Relaxed structures from a DFT study of interstitial O in amorphous In-Ga-Zn oxide (In:Ga:Zn = 2:1:3)

They can include metastable forms and reference structures, such as a clean host or a free molecule. Learned potentials proposed many of the starting structures, and made any amorphous part.

A periodic cell (Ga12In24O91Zn36, charge -1, net moment 1 μB), relaxed in r2SCAN:
163
Lattice="12.759 0 0 0 12.759 0 0 0 12.759" pbc="T T T"
Zn 4.671 3.317 0.033
O 3.192 4.657 0.05
O 3.271 1.991 0.051
O 7.491 4.797 0.302
Zn 9.249 0.323 0.432
O 5.736 0.515 0.482
Zn 10.754 5.577 0.622
Ga 12.026 9.118 0.659
Zn 1.312 11.588 0.685
Zn 11.68 2.668 0.819
O 5.569 6.934 0.774
Ga 8.647 3.533 1.045
O 10.866 10.545 0.972
Zn 6.613 11.547 1.039
In 1.336 5.046 1.105
O 0.848 9.788 1.211
O 5.544 9.869 1.335
Zn 1.943 1.893 1.489
O 11.284 7.649 1.535
Zn 2.201 8.536 1.5
O 12.156 4.571 1.573
Zn 6.257 5.254 1.77
Zn 9.388 8.1 1.799
O 5.381 3.433 1.85
O 1.202 0.193 2.027
O 9.633 4.925 2.181
Zn 6.161 8.228 2.173
O 1.607 6.798 2.283
O 7.84 7.073 2.334
O 9.079 12.474 2.252
In 5.914 1.392 2.406
O 8.074 2.464 2.525
O 1.877 3.595 2.576
Ga 10.166 11.065 2.608
O 11.382 2.038 2.742
Zn 4.441 10.569 2.773
O 5.901 11.969 2.925
O 3.773 1.464 2.986
Zn 12.484 7.337 3.036
Zn 9.614 1.341 3.123
O 3.391 8.671 3.131
O 9.327 9.531 3.11
In 3.81 3.616 3.26
O 4.361 5.704 3.281
Zn 12.64 0.648 3.359
In 11.437 4.147 3.524
Ga 2.988 6.869 3.525
Ga 8.697 5.747 3.551
O 7.036 4.901 3.729
O 2.94 11.222 3.701
O 0.218 8.942 4.046
O 11.314 11.706 3.954
Ga 2.876 0.265 4.053
O 6.561 8.175 4.066
O 12.203 5.965 4.284
Zn 5.915 6.316 4.401
O 6.319 1.49 4.519
In 7.84 3.018 4.708
In 2.133 9.554 4.741
O 1.32 0.996 4.811
O 9.576 4.277 4.802
O 9.259 6.983 4.796
In 8.547 8.941 4.96
Ga 11.969 10.158 4.955
In 6.143 12.121 4.98
O 9.396 1.399 5.107
O 12.326 3.296 5.218
O 2.416 6.92 5.243
O 8.03 11.17 5.302
O 3.593 3.49 5.412
O 4.041 0.167 5.574
In 1.521 3.092 5.715
In 9.842 12.158 5.757
O 10.421 9.95 5.931
O 0.603 10.928 5.864
Zn 10.931 2.273 6.044
In 0.489 6.362 6.008
Zn 9.896 5.739 6.13
O 5.51 10.207 6.097
O 5.313 6.414 6.205
In 5.106 1.989 6.281
Zn 3.563 5.514 6.366
Zn 0.71 0.065 6.502
O 6.714 3.328 6.455
Zn 5.646 8.321 6.579
O 11.501 0.377 6.687
O 2.817 9.594 6.691
O 7.722 8.631 6.925
O 0.047 8.24 7.043
O 1.801 5 7.08
In 3.915 11.333 7.058
Zn 6.538 5.081 7.17
O 11.469 5.81 7.188
O 6.082 12.551 7.2
In 7.334 10.784 7.336
O 0.98 2.162 7.493
O 8.424 5.538 7.618
In 1.024 9.983 7.792
O 10.724 2.813 7.932
O 9.293 11.632 7.915
Zn 10.413 9.951 7.968
O 2.047 12.191 7.969
O 4.368 1.825 8.222
Ga 11.782 7.265 8.246
Zn 9.384 4.066 8.434
O 4.976 4.95 8.39
Zn 8.296 7.407 8.366
O 5.289 8.075 8.556
In 11.027 0.115 8.729
Ga 12.399 2.817 8.694
O 11.988 10.894 8.731
O 10.228 8.152 8.751
In 2.336 1.422 8.907
Zn 5.213 0.193 9.09
Zn 1.723 5.095 9.132
O 4.358 10.95 9.153
Ga 4.69 6.516 9.301
O 7.239 10.21 9.325
Zn 4.627 3.36 9.495
O 0.206 6.79 9.526
Ga 5.529 9.601 9.597
O 12.632 1.203 9.653
O 2.689 3.366 9.833
O 0.109 4.119 9.812
O 1.628 9.576 9.789
O 9.605 0.757 10.093
O 2.998 6.487 10.07
O 8.79 3.562 10.164
O 6.632 0.234 10.277
O 8.102 6.974 10.308
In 8.321 11.809 10.252
O 3.398 0.423 10.408
In 2.457 11.338 10.427
O 9.942 10.336 10.703
Zn 12.004 10.592 10.701
Zn 12.187 5.492 10.921
O 5.632 6.118 10.911
In 10.002 8.027 10.918
In 7.327 4.739 10.995
In 1.308 7.85 10.963
O 5.737 3.218 11.121
Ga 9.637 2.259 11.327
O 5.511 9.053 11.322
O 0.568 11.806 11.543
Zn 12.623 0.877 11.614
Zn 2.106 3.118 11.617
O 10.578 6.19 11.597
O 12.081 8.813 11.586
Zn 6.586 1.469 11.681
In 6.902 7.645 11.947
O 0.854 6.139 12.147
In 3.907 6.434 12.156
Zn 3.982 0.307 12.359
O 10.86 1.099 12.431
O 2.912 8.241 12.462
O 3.175 11.289 12.505
O 8.035 11.666 12.474
O 8.223 1.949 12.569
O 0.632 2.418 12.635
Zn 4.261 9.711 12.605
Zn 9.339 10.308 12.576
O 10.166 3.607 12.666
O 8.714 8.454 12.691

A periodic cell (Ga12In24O91Zn36, charge -1, net moment 1 μB), relaxed in HSE06:
163
Lattice="12.759 0 0 0 12.759 0 0 0 12.759" pbc="T T T"
O 3.187 4.672 0.035
O 3.265 1.988 0.052
Zn 4.648 3.321 0.064
O 7.488 4.778 0.323
Zn 9.243 0.319 0.438
O 5.712 0.519 0.512
Zn 10.747 5.564 0.619
Ga 12.016 9.106 0.652
Zn 1.288 11.575 0.673
Zn 11.678 2.668 0.806
O 5.581 6.938 0.751
O 10.852 10.525 0.977
Ga 8.65 3.525 1.062
In 1.336 5.056 1.093
Zn 6.598 11.56 1.05
O 0.835 9.773 1.203
O 5.513 9.894 1.34
Zn 1.922 1.894 1.469
O 11.28 7.651 1.541
Zn 2.191 8.522 1.481
O 12.165 4.572 1.567
Zn 6.264 5.255 1.784
Zn 9.382 8.105 1.809
O 5.365 3.434 1.877
O 1.166 0.202 1.989
Zn 6.138 8.242 2.138
O 9.636 4.925 2.189
O 1.613 6.794 2.275
O 9.101 12.475 2.255
In 5.885 1.395 2.426
O 7.824 7.082 2.371
O 8.079 2.462 2.534
O 1.891 3.603 2.535
Ga 10.167 11.059 2.612
O 11.383 2.047 2.736
Zn 4.437 10.598 2.793
O 3.774 1.475 3.025
Zn 12.484 7.332 3.038
O 5.9 11.978 2.959
Zn 9.621 1.339 3.134
O 3.362 8.688 3.139
O 9.329 9.532 3.122
In 3.79 3.625 3.265
O 4.351 5.711 3.296
Zn 12.656 0.664 3.355
In 11.448 4.146 3.517
Ga 2.982 6.884 3.519
Ga 8.706 5.742 3.559
O 7.048 4.901 3.74
O 2.936 11.253 3.723
O 6.602 8.15 4.021
O 0.212 8.947 4.05
O 11.305 11.697 3.962
Ga 2.901 0.286 4.106
O 12.222 5.951 4.279
Zn 5.916 6.311 4.407
O 6.322 1.499 4.517
In 7.847 3.017 4.699
In 2.106 9.592 4.717
O 1.331 0.998 4.829
O 9.586 4.264 4.799
O 9.27 6.977 4.797
In 8.568 8.93 4.962
Ga 11.958 10.157 4.955
In 6.178 12.139 5.002
O 9.393 1.392 5.111
O 12.338 3.274 5.197
O 2.405 6.886 5.23
O 8.045 11.163 5.295
O 3.574 3.478 5.409
O 4.068 0.164 5.613
In 1.511 3.096 5.751
In 9.844 12.158 5.758
O 10.42 9.936 5.928
O 0.584 10.923 5.87
In 0.487 6.365 6.002
Zn 10.921 2.286 6.051
Zn 9.903 5.725 6.13
O 5.519 10.227 6.134
O 5.312 6.419 6.211
In 5.129 1.994 6.276
Zn 3.546 5.527 6.312
O 6.718 3.332 6.431
Zn 0.689 0.061 6.508
Zn 5.66 8.327 6.62
O 11.484 0.382 6.699
O 2.793 9.596 6.655
O 7.733 8.634 6.918
In 3.895 11.308 7.045
O 1.797 4.997 7.065
O 0.065 8.236 7.051
Zn 6.549 5.077 7.167
O 11.487 5.831 7.172
O 6.185 12.599 7.169
In 7.356 10.791 7.323
O 0.987 2.16 7.519
O 8.439 5.536 7.617
In 1.023 9.977 7.786
O 10.728 2.849 7.929
O 9.309 11.621 7.891
O 2.05 12.192 7.947
Zn 10.426 9.942 7.96
O 4.407 1.814 8.217
Ga 11.803 7.262 8.249
O 5.041 4.95 8.433
Zn 8.329 7.403 8.362
Zn 9.364 4.058 8.466
O 5.279 8.09 8.578
In 10.995 0.098 8.727
Ga 12.391 2.804 8.711
O 11.99 10.888 8.732
O 10.255 8.145 8.762
In 2.385 1.417 8.867
Zn 5.297 0.183 9.015
Zn 1.729 5.082 9.118
O 4.373 10.985 9.118
Ga 4.713 6.516 9.309
O 7.233 10.246 9.304
Zn 4.636 3.358 9.503
O 0.234 6.793 9.521
O 12.56 1.191 9.647
Ga 5.53 9.632 9.586
O 2.698 3.351 9.813
O 0.114 4.118 9.806
O 1.655 9.577 9.773
O 9.569 0.741 10.086
O 3.024 6.484 10.071
O 8.754 3.557 10.188
O 6.602 0.203 10.322
O 8.111 7.01 10.308
In 8.302 11.804 10.282
O 3.324 0.427 10.413
In 2.42 11.352 10.424
O 9.919 10.324 10.707
Zn 11.979 10.582 10.699
Zn 12.218 5.504 10.922
O 5.653 6.122 10.922
In 1.325 7.855 10.95
In 9.998 8.012 10.923
In 7.293 4.702 11.037
O 5.72 3.207 11.15
Ga 9.614 2.245 11.335
O 5.536 9.086 11.312
O 0.543 11.797 11.535
Zn 12.605 0.873 11.6
Zn 2.113 3.093 11.599
O 10.598 6.19 11.591
O 12.079 8.807 11.581
Zn 6.573 1.459 11.706
In 6.902 7.659 11.919
O 0.875 6.163 12.147
In 3.914 6.433 12.147
Zn 3.967 0.304 12.344
O 10.839 1.1 12.412
O 2.928 8.234 12.452
O 3.16 11.284 12.48
O 8.033 11.654 12.492
O 8.213 1.941 12.581
O 0.621 2.416 12.607
Zn 4.262 9.716 12.584
Zn 9.326 10.287 12.578
O 10.15 3.597 12.674
O 8.703 8.435 12.699

A periodic cell (Ga12In24O91Zn36, charge -2), relaxed in r2SCAN:
163
Lattice="12.759 0 0 0 12.759 0 0 0 12.759" pbc="T T T"
O 3.25 1.96 0.052
Zn 4.653 3.292 0.077
O 3.168 4.62 0.065
O 7.442 4.791 0.238
Zn 9.268 0.332 0.417
O 5.734 0.478 0.503
Zn 10.711 5.542 0.609
Ga 12.03 9.125 0.632
Zn 1.314 11.585 0.656
Zn 11.66 2.656 0.813
O 5.429 6.947 0.938
Ga 8.589 3.533 1.004
O 10.864 10.541 0.98
In 1.305 5.008 1.09
Zn 6.646 11.515 1.07
O 0.848 9.791 1.19
O 5.593 9.829 1.401
Zn 1.918 1.874 1.481
O 11.296 7.655 1.502
Zn 2.208 8.545 1.458
O 12.131 4.569 1.564
Zn 6.211 5.264 1.723
Zn 9.41 8.169 1.729
O 5.363 3.43 1.885
O 1.14 0.191 1.977
O 7.835 7.143 2.084
O 9.618 4.879 2.227
O 1.607 6.789 2.224
O 9.059 12.46 2.225
In 5.904 1.371 2.413
Zn 6.161 8.201 2.402
O 8.046 2.461 2.499
O 1.859 3.57 2.572
Ga 10.144 11.057 2.613
O 11.355 2.022 2.724
Zn 4.457 10.553 2.793
O 3.757 1.428 2.983
Zn 12.476 7.334 3.006
O 5.906 11.96 2.952
Zn 9.585 1.325 3.112
O 3.363 8.668 3.099
O 9.299 9.526 3.118
In 3.785 3.576 3.28
Ga 8.581 5.952 3.307
Zn 12.619 0.634 3.352
O 4.3 5.652 3.44
In 11.391 4.138 3.523
Ga 2.967 6.872 3.482
O 7.056 4.953 3.695
O 2.942 11.205 3.707
O 11.306 11.695 3.941
O 0.193 8.94 4.024
Ga 2.893 0.24 4.087
O 12.178 5.963 4.248
O 6.398 8.16 4.352
O 6.31 1.501 4.505
Zn 5.893 6.261 4.512
In 7.842 3.054 4.658
O 9.224 6.942 4.702
In 2.11 9.53 4.728
O 1.316 0.96 4.794
In 8.456 8.903 4.941
O 9.697 4.038 4.997
Ga 11.946 10.145 4.951
In 6.155 12.128 5.006
O 9.337 1.327 5.07
O 12.345 3.276 5.182
O 2.339 6.986 5.19
O 8.021 11.141 5.299
O 3.576 3.438 5.419
O 4.046 0.146 5.604
In 1.515 3.058 5.681
O 0.589 10.927 5.845
In 9.84 12.15 5.751
O 10.407 9.945 5.931
Zn 10.792 2.407 5.994
In 0.436 6.363 5.983
Zn 9.858 5.708 6.051
Zn 3.465 5.581 6.216
O 5.509 10.26 6.198
In 5.141 1.966 6.289
O 6.699 3.355 6.391
O 5.247 6.294 6.354
Zn 0.673 0.067 6.491
Zn 5.709 8.305 6.494
O 11.485 0.418 6.665
O 2.788 9.575 6.68
O 1.795 5.021 7.035
O 0.016 8.249 7.023
O 7.75 8.63 6.951
O 11.436 5.833 7.149
In 3.885 11.3 7.083
Zn 6.618 5.052 7.211
O 6.164 12.65 7.191
In 7.338 10.8 7.341
O 1.01 2.16 7.483
O 8.495 5.572 7.596
In 0.998 9.986 7.773
O 10.737 2.833 7.936
O 9.299 11.651 7.908
Zn 10.399 9.96 7.967
O 2.047 12.184 7.966
O 4.387 1.838 8.225
Ga 11.76 7.269 8.23
Zn 8.257 7.406 8.409
Zn 9.423 4.11 8.458
O 5.383 8.055 8.577
In 11.02 0.151 8.697
Ga 12.422 2.822 8.662
O 11.989 10.913 8.701
O 10.222 8.161 8.766
In 2.354 1.414 8.898
O 5.653 4.903 8.902
Zn 5.253 0.184 9.052
Zn 1.77 5.109 9.097
O 4.395 10.923 9.171
O 7.274 10.24 9.324
Ga 4.843 6.511 9.397
Zn 4.675 3.306 9.54
O 0.216 6.806 9.494
O 12.644 1.214 9.636
Ga 5.592 9.576 9.636
O 2.733 3.369 9.813
O 0.153 4.136 9.765
O 1.634 9.58 9.76
O 3.079 6.425 9.987
O 9.605 0.797 10.069
O 8.764 3.595 10.161
In 8.335 11.842 10.24
O 6.637 0.249 10.276
O 8.053 6.96 10.349
O 3.413 0.414 10.398
In 2.493 11.319 10.421
O 9.973 10.4 10.669
Zn 12.01 10.618 10.672
In 7.195 4.762 10.867
Zn 12.232 5.495 10.896
In 1.303 7.871 10.93
In 9.976 8.005 10.905
O 5.597 6.239 11.123
O 5.709 3.165 11.203
Ga 9.612 2.293 11.302
O 5.63 9.105 11.389
O 0.589 11.818 11.517
Zn 12.632 0.892 11.595
Zn 2.128 3.115 11.598
O 10.635 6.194 11.59
O 12.085 8.83 11.558
Zn 6.579 1.443 11.713
O 0.936 6.132 12.101
In 3.826 6.433 12.217
In 6.91 7.611 12.161
Zn 3.992 0.29 12.355
O 10.864 1.115 12.402
O 2.912 8.286 12.405
Zn 9.375 10.364 12.528
O 3.198 11.265 12.502
O 8.036 11.687 12.466
O 8.226 1.939 12.563
O 0.622 2.46 12.607
O 8.761 8.515 12.622
Zn 4.33 9.708 12.637
O 10.143 3.615 12.67

A periodic cell (Ga12In24O91Zn36, charge -2), relaxed in HSE06:
163
Lattice="12.759 0 0 0 12.759 0 0 0 12.759" pbc="T T T"
O 3.175 4.653 0.046
O 3.29 1.987 0.101
Zn 4.66 3.339 0.104
O 7.455 4.761 0.246
Zn 9.261 0.322 0.427
O 5.714 0.489 0.534
Zn 10.715 5.511 0.6
Ga 12.016 9.105 0.625
Zn 1.28 11.568 0.666
Zn 11.672 2.64 0.785
O 5.468 6.968 0.894
Ga 8.599 3.511 1.012
O 10.846 10.51 0.986
In 1.321 5.017 1.069
Zn 6.628 11.536 1.097
O 0.828 9.769 1.192
Zn 2.191 8.526 1.443
O 5.578 9.845 1.415
Zn 1.913 1.879 1.477
O 12.155 4.552 1.544
O 11.287 7.645 1.505
Zn 6.266 5.296 1.726
Zn 9.398 8.142 1.73
O 5.367 3.458 1.916
O 1.142 0.192 1.973
O 7.841 7.1 2.122
O 9.639 4.867 2.234
O 1.613 6.778 2.223
O 9.079 12.456 2.233
In 5.877 1.39 2.427
Zn 6.2 8.212 2.378
O 8.058 2.461 2.506
O 1.881 3.585 2.538
Ga 10.133 11.037 2.617
O 11.366 2.018 2.709
Zn 4.468 10.555 2.841
O 3.768 1.45 3.039
Zn 12.478 7.32 3.003
O 5.899 11.977 2.989
Zn 9.597 1.322 3.119
O 3.327 8.689 3.104
O 9.268 9.515 3.102
In 3.778 3.6 3.283
Ga 8.609 5.921 3.336
Zn 12.65 0.66 3.357
In 11.415 4.125 3.506
O 4.285 5.672 3.471
Ga 2.957 6.893 3.487
O 7.069 4.956 3.723
O 2.968 11.226 3.778
O 11.289 11.668 3.948
O 0.188 8.929 4.029
Ga 2.93 0.26 4.149
O 12.201 5.939 4.242
O 6.397 8.187 4.345
O 6.316 1.526 4.496
Zn 5.901 6.285 4.508
In 7.854 3.054 4.654
O 9.234 6.939 4.715
In 2.083 9.548 4.72
O 1.338 0.961 4.823
In 8.457 8.89 4.93
Ga 11.935 10.129 4.949
O 9.706 4.036 4.973
In 6.205 12.162 5.023
O 9.342 1.32 5.07
O 12.363 3.238 5.15
O 2.325 6.991 5.189
O 8.042 11.122 5.274
O 3.563 3.429 5.42
O 4.092 0.163 5.663
In 1.508 3.066 5.726
In 9.846 12.141 5.738
O 10.402 9.909 5.915
O 0.567 10.906 5.853
Zn 10.797 2.404 5.992
In 0.436 6.372 5.976
Zn 9.869 5.689 6.053
Zn 3.463 5.605 6.192
O 5.52 10.312 6.246
In 5.153 2.005 6.263
O 6.706 3.368 6.379
O 5.251 6.317 6.351
Zn 0.649 0.052 6.494
Zn 5.715 8.332 6.505
O 11.469 0.408 6.673
O 2.766 9.57 6.663
O 7.757 8.631 6.947
O 1.793 5.021 7.013
O 0.025 8.242 7.037
O 11.456 5.846 7.133
In 3.84 11.282 7.073
O 6.373 12.725 7.125
Zn 6.612 5.061 7.207
In 7.389 10.793 7.317
O 1.018 2.166 7.52
O 8.499 5.558 7.594
In 0.992 9.975 7.777
O 10.739 2.86 7.921
Zn 10.423 9.931 7.939
O 9.33 11.621 7.867
O 2.037 12.196 7.923
O 4.459 1.805 8.231
Ga 11.776 7.256 8.236
Zn 8.299 7.391 8.391
Zn 9.396 4.083 8.474
O 5.332 8.108 8.579
In 10.967 0.119 8.691
Ga 12.404 2.798 8.688
O 11.988 10.89 8.709
In 2.425 1.406 8.837
O 10.241 8.141 8.779
Zn 5.477 0.197 8.88
O 5.624 4.929 8.881
Zn 1.777 5.086 9.091
O 4.397 11.039 9.142
O 7.239 10.296 9.3
Ga 4.837 6.54 9.38
Zn 4.691 3.322 9.544
O 0.234 6.805 9.494
O 12.525 1.191 9.63
Ga 5.551 9.65 9.604
O 1.677 9.581 9.749
O 2.754 3.359 9.785
O 0.157 4.125 9.762
O 3.084 6.436 9.987
O 9.537 0.768 10.053
O 8.737 3.581 10.177
O 8.057 6.966 10.341
In 8.296 11.827 10.297
O 6.574 0.203 10.353
In 2.423 11.344 10.449
O 3.13 0.481 10.511
O 9.929 10.377 10.677
Zn 11.955 10.598 10.678
In 7.202 4.767 10.9
Zn 12.261 5.498 10.899
In 1.319 7.872 10.916
In 9.976 7.976 10.912
O 5.608 6.255 11.097
O 5.713 3.189 11.215
Ga 9.587 2.263 11.303
O 5.611 9.156 11.351
O 0.524 11.777 11.542
Zn 12.614 0.868 11.572
Zn 2.166 3.02 11.57
O 10.641 6.173 11.579
O 12.072 8.811 11.554
Zn 6.553 1.459 11.739
O 0.936 6.165 12.109
In 6.886 7.666 12.085
In 3.847 6.445 12.199
Zn 3.96 0.294 12.369
O 10.838 1.105 12.371
O 2.923 8.279 12.403
Zn 9.357 10.328 12.539
O 3.179 11.264 12.5
O 8.031 11.664 12.496
O 8.216 1.922 12.571
O 0.635 2.416 12.582
O 8.741 8.482 12.618
Zn 4.327 9.719 12.64
O 10.136 3.589 12.672
